Relaxed surfaces of SnGe2S5 (P41212)

Miller indices refer to the conventional cell with roughly a = 10.4 Å, c = 14.7 Å. A slab's termination, or an adsorbate's site, needn't be the most stable one. Unless it was free, the lattice is the bulk crystal's, which may come from another functional.

A (101) slab (48 Ge, 120 S and 24 Sn atoms), relaxed in PBEsol:
192
Lattice="10.3419 0 0 0 17.876 0 0 0 39.4477" pbc="T T F"
Sn 2.449 1.212 7.371
Sn 4.789 14.93 7.388
S 7.071 13.935 8.022
S 2.561 3.721 8.123
S 4.385 17.463 8.444
S 6.018 2.713 8.512
Sn 5.102 6.062 8.457
S 9.539 8.522 8.485
S 7.941 17.424 8.581
S 7.696 5.702 8.744
S 2.708 8.355 8.678
S 0.915 11.608 8.656
S 9.705 2.824 8.776
S 6.139 8.425 8.84
S 4.613 11.55 8.837
S 1.134 17.622 8.978
S 2.874 14.62 9.075
Ge 6.139 0.617 9.291
Ge 0.894 9.51 9.4
Ge 9.602 0.723 9.525
Ge 7.78 3.63 9.527
Ge 4.362 9.498 9.622
Ge 2.74 12.505 9.577
Ge 7.485 13.691 10.155
Ge 2.434 4.071 10.268
Sn 8.183 7.758 10.515
S 9.502 14.624 10.594
S 7.586 11.519 10.751
S 4.443 4.983 10.856
S 0.795 5.485 10.869
S 5.774 14.791 11.055
S 2.329 2.056 11.176
S 5.793 0.542 11.507
S 0.712 9.338 11.624
S 9.53 0.516 11.747
S 7.66 3.705 11.741
S 4.433 9.343 11.845
S 2.608 12.563 11.822
Sn 3.044 16.678 12.223
Ge 7.632 1.528 12.312
Ge 2.535 10.414 12.344
Ge 9.606 14.492 12.804
Ge 7.732 11.581 12.978
Ge 4.438 5.354 13.119
Ge 0.926 5.569 13.105
Ge 6.153 14.693 13.231
Ge 2.388 2.486 13.346
S 6.229 6.503 13.492
S 9.523 6.814 13.639
S 7.551 9.494 13.609
S 1.188 15.251 13.63
S 9.69 12.423 13.662
S 2.758 6.655 13.797
S 8.051 15.724 13.838
S 4.362 3.32 14.037
S 5.992 12.59 13.964
S 0.605 3.587 14.088
S 4.59 15.905 14.181
S 2.492 0.487 14.262
S 7.706 1.653 14.48
S 2.221 10.244 14.536
Sn 7.895 5.197 15.027
Sn 9.447 9.085 15.338
Sn 0.317 17.123 15.414
Sn 5.583 0.695 15.643
Sn 4.277 8.915 15.66
Sn 2.473 12.699 15.736
S 7.5 7.524 16.391
S 2.394 16.044 16.569
S 9.782 2.068 17.045
S 7.852 11.298 17.018
S 5.735 14.406 16.993
S 7.64 17.437 17.038
S 9.475 14.606 17.143
S 0.804 5.33 17.208
S 4.201 11.187 17.172
S 2.883 2.232 17.271
S 6.418 2.749 17.283
S 4.53 5.558 17.272
S 2.367 8.459 17.356
S 0.956 11.419 17.413
Ge 6.005 12.322 17.75
Ge 9.502 12.52 17.947
Ge 7.517 15.401 17.888
Ge 1.016 3.251 17.994
Ge 2.595 6.392 18.006
Ge 4.51 3.492 18.128
Ge 7.798 7.407 18.593
Ge 2.345 16.277 18.731
Sn 8.105 1.401 18.934
S 9.74 8.4 19.087
S 7.745 5.269 19.199
S 6.009 8.591 19.225
S 4.278 17.257 19.275
S 2.284 14.126 19.354
S 0.597 17.461 19.472
S 5.768 12.216 19.975
S 7.455 15.551 20.094
S 0.838 3.21 20.223
S 2.574 6.532 20.248
S 9.449 12.42 20.172
S 4.569 3.402 20.361
Sn 2.934 10.4 20.513
Ge 7.516 13.4 20.717
Ge 2.627 4.395 20.855
Ge 9.681 8.309 21.319
Ge 7.766 5.409 21.442
Ge 6.187 8.55 21.453
Ge 4.331 17.158 21.5
Ge 2.346 14.276 21.559
Ge 0.834 17.355 21.698
S 6.127 0.382 22.035
S 7.538 3.342 22.092
S 9.701 6.244 22.175
S 5.975 6.471 22.24
S 1.247 9.052 22.164
S 8.054 9.569 22.177
S 9.372 0.614 22.276
S 4.304 15.071 22.304
S 2.681 0.503 22.43
S 4.611 9.733 22.402
S 2.469 12.24 22.409
S 0.564 15.271 22.455
S 7.565 13.633 22.878
S 2.329 4.277 23.057
Sn 7.644 16.978 23.712
Sn 9.448 2.886 23.787
Sn 0.412 11.106 23.805
Sn 5.488 12.555 24.033
Sn 4.276 2.716 24.11
Sn 2.724 6.604 24.42
S 7.391 1.557 24.912
S 2.535 10.148 24.968
S 7.663 11.314 25.186
S 9.761 13.772 25.267
S 5.776 8.214 25.36
S 9.533 8.481 25.41
S 0.821 17.087 25.484
S 2.88 13.953 25.61
S 7.929 5.146 25.651
S 2.38 2.308 25.838
S 4.352 4.987 25.808
S 6.359 14.426 25.817
S 4.519 17.254 25.786
S 1.058 5.299 25.955
Ge 7.559 9.315 26.101
Ge 0.982 14.984 26.217
Ge 6.097 6.233 26.342
Ge 9.609 6.447 26.329
Ge 2.561 0.22 26.47
Ge 4.435 15.185 26.644
Ge 7.706 1.387 27.103
Ge 2.461 10.273 27.136
Sn 8.215 12.999 27.224
S 9.604 2.458 27.602
S 7.779 17.114 27.626
S 2.49 8.097 27.707
S 4.359 11.285 27.7
S 5.883 2.463 27.824
S 0.623 11.26 27.94
S 7.5 9.745 28.271
S 0.603 14.886 28.393
S 5.966 6.316 28.579
S 9.614 6.818 28.592
S 2.415 0.282 28.696
Sn 3.013 4.043 28.932
S 4.331 15.053 28.853
Ge 7.605 7.73 29.18
Ge 2.314 15.986 29.293
Ge 9.532 2.303 29.826
Ge 2.61 8.172 29.921
Ge 4.431 11.078 29.923
Ge 7.911 17.172 29.87
Ge 6.065 2.291 30.047
Ge 0.968 11.185 30.157
S 8.045 15.057 30.373
S 6.305 12.055 30.47
S 9.784 0.251 30.611
S 0.968 3.377 30.607
S 2.525 6.099 30.704
S 4.534 8.977 30.672
S 6.086 0.193 30.791
S 7.879 3.447 30.77
S 0.847 9.088 30.935
S 2.77 12.254 30.867
S 4.368 3.279 30.963
Sn 10.273 5.74 30.991
S 9.556 12.214 31.004
S 7.732 8.08 31.324
S 1.9 15.742 31.425
Sn 7.619 10.589 32.076
Sn 9.96 14.747 32.06

A (001) slab (16 Ge, 40 S and 8 Sn atoms), relaxed in PBEsol with the first 32 atoms held:
64
Lattice="10.3419 0 0 0 10.3419 0 0 0 30.4705" pbc="T T F"
Sn 7.951 4.569 11.985
S 6.226 2.486 12.171
Ge 0.806 7.863 12.181
Ge 4.283 7.853 12.194
S 9.537 2.535 12.342
S 2.638 2.707 12.395
S 0.641 5.98 13.379
S 4.356 5.986 13.413
S 0.627 9.714 13.413
S 4.362 9.701 13.447
S 7.635 7.704 14.43
S 7.807 0.805 14.483
Ge 2.488 6.058 14.631
Ge 2.479 9.536 14.644
S 7.856 4.115 14.655
Sn 5.773 2.391 14.841
Sn 0.602 2.78 15.63
S 2.685 1.056 15.816
Ge 7.65 5.977 15.826
Ge 7.659 9.454 15.839
S 2.636 4.366 15.988
S 2.464 7.809 16.04
S 9.533 5.811 17.024
S 5.798 5.798 17.058
S 5.811 9.533 17.092
S 9.527 9.527 17.058
S 7.809 2.464 18.076
S 4.366 2.636 18.128
S 1.056 2.685 18.3
Ge 5.977 7.65 18.289
Ge 9.454 7.659 18.276
Sn 2.78 0.602 18.486
S 2.64 2.731 7.097
S 2.432 9.602 7.129
S 2.443 6.183 7.164
Sn 3.867 7.91 8.284
Ge 2.621 0.979 8.463
Ge 2.631 4.458 8.488
S 0.789 0.87 9.742
S 4.49 0.856 9.716
S 0.792 4.59 9.778
S 4.499 4.577 9.756
S 2.563 7.905 10.789
S 9.417 7.652 10.866
Ge 0.893 2.72 10.968
Ge 4.35 2.706 10.973
S 6.094 7.614 10.986
Sn 7.768 9.333 11.865
Sn 2.597 6.18 18.605
Ge 6.064 2.451 19.503
Ge 9.521 2.465 19.498
S 0.923 7.898 19.484
S 4.246 7.861 19.604
S 7.734 7.608 19.681
S 5.963 0.58 20.693
S 9.67 0.594 20.715
S 5.96 4.301 20.728
S 9.661 4.315 20.755
Ge 7.802 0.713 21.983
Ge 7.792 4.192 22.007
Sn 9.038 7.603 22.186
S 7.603 5.911 23.342
S 7.614 9.33 23.307
S 7.811 2.44 23.374

A (001) slab (32 Ge, 80 S and 16 Sn atoms), relaxed in PBEsol with the first 32 atoms held:
128
Lattice="10.3419 0 0 0 10.3419 0 0 0 45.0512" pbc="T T F"
Sn 2.391 5.773 19.275
Ge 6.058 2.488 19.484
Ge 9.536 2.479 19.472
S 4.115 7.856 19.461
S 0.805 7.807 19.633
S 7.704 7.635 19.685
S 5.98 0.641 20.737
S 9.714 0.627 20.703
S 5.986 4.356 20.703
S 9.701 4.362 20.669
S 2.707 2.638 21.721
S 2.535 9.537 21.773
Ge 7.863 0.806 21.935
Ge 7.853 4.283 21.922
S 2.486 6.226 21.945
Sn 4.569 7.951 22.131
Sn 9.74 7.562 22.92
Ge 2.683 0.887 23.13
Ge 2.692 4.365 23.117
S 7.657 9.286 23.106
S 7.878 2.533 23.331
S 7.706 5.976 23.278
S 0.815 0.815 24.348
S 0.809 4.53 24.314
S 4.544 4.544 24.348
S 4.53 0.809 24.382
S 5.976 7.706 25.418
S 2.533 7.878 25.366
Ge 0.887 2.683 25.567
Ge 4.365 2.692 25.58
S 9.286 7.657 25.59
Sn 7.562 9.74 25.776
S 2.588 2.813 7.036
S 2.412 9.65 7.089
S 2.418 6.283 7.182
Sn 3.895 8.005 8.266
Ge 2.657 1.046 8.381
Ge 2.674 4.527 8.444
S 4.607 0.901 9.5
S 4.623 4.628 9.583
S 0.919 0.915 9.785
S 0.916 4.621 9.854
S 9.47 7.76 10.737
Ge 4.559 2.74 10.766
S 2.701 7.785 10.8
Ge 1.114 2.744 11.023
S 6.233 7.59 11.029
S 6.483 2.488 11.883
Sn 8.275 4.592 11.938
Sn 7.864 9.294 12.022
Ge 0.836 7.896 12.067
Ge 4.434 7.83 12.233
S 2.96 2.729 12.318
S 9.839 2.615 12.511
S 0.718 9.799 13.239
S 0.663 6.073 13.358
S 4.434 9.754 13.39
S 4.388 6.014 13.519
Sn 5.705 2.495 14.456
S 7.812 4.251 14.545
S 7.545 7.909 14.482
Ge 2.514 9.642 14.555
S 7.867 1.052 14.694
Ge 2.478 6.163 14.663
S 2.651 1.194 15.685
Sn 0.509 2.915 15.654
Ge 7.636 6.067 15.781
S 2.455 7.964 16.007
Ge 7.643 9.641 15.952
S 2.546 4.509 16.069
S 9.537 5.902 16.935
S 5.794 5.868 17.01
S 9.54 9.596 17.109
S 5.789 9.616 17.178
S 7.816 2.472 18.079
S 4.411 2.666 18.067
Sn 2.809 0.646 18.332
S 1.066 2.706 18.318
Ge 5.975 7.684 18.297
Ge 9.452 7.695 18.281
S 6.237 2.465 26.733
Sn 7.98 4.525 26.72
Ge 0.804 7.829 26.754
Ge 4.281 7.818 26.77
S 9.582 2.505 26.984
S 2.645 2.699 26.972
S 0.618 5.897 27.873
S 4.369 5.916 27.942
S 0.623 9.644 28.041
S 4.366 9.61 28.116
S 7.717 0.662 28.982
S 7.626 7.549 29.044
Ge 2.472 5.872 29.1
Ge 2.465 9.446 29.27
Sn 5.68 2.256 29.397
S 7.822 3.976 29.366
S 2.697 4.119 30.357
Ge 7.649 9.35 30.388
S 2.641 0.92 30.506
Ge 7.685 5.871 30.496
Sn 0.534 2.676 30.596
S 2.374 7.604 30.569
S 9.559 9.499 31.533
S 9.605 5.759 31.661
S 5.834 9.44 31.693
S 5.889 5.714 31.812
S 4.668 2.556 32.54
S 8.131 2.442 32.733
Ge 9.605 7.682 32.818
Sn 2.693 6.219 33.029
Ge 6.007 7.617 32.984
Sn 3.104 0.579 33.113
S 1.312 2.683 33.168
Ge 6.285 2.427 34.028
S 1.062 7.923 34.022
Ge 9.73 2.431 34.285
S 7.872 7.728 34.251
S 4.299 7.753 34.314
S 6.086 0.55 35.197
S 6.09 4.256 35.267
S 9.794 0.542 35.468
S 9.777 4.27 35.551
Ge 7.845 0.644 36.607
Ge 7.828 4.125 36.67
Sn 9.066 7.508 36.786
S 7.589 9.23 37.869
S 7.759 2.358 38.015
S 7.583 5.863 37.962
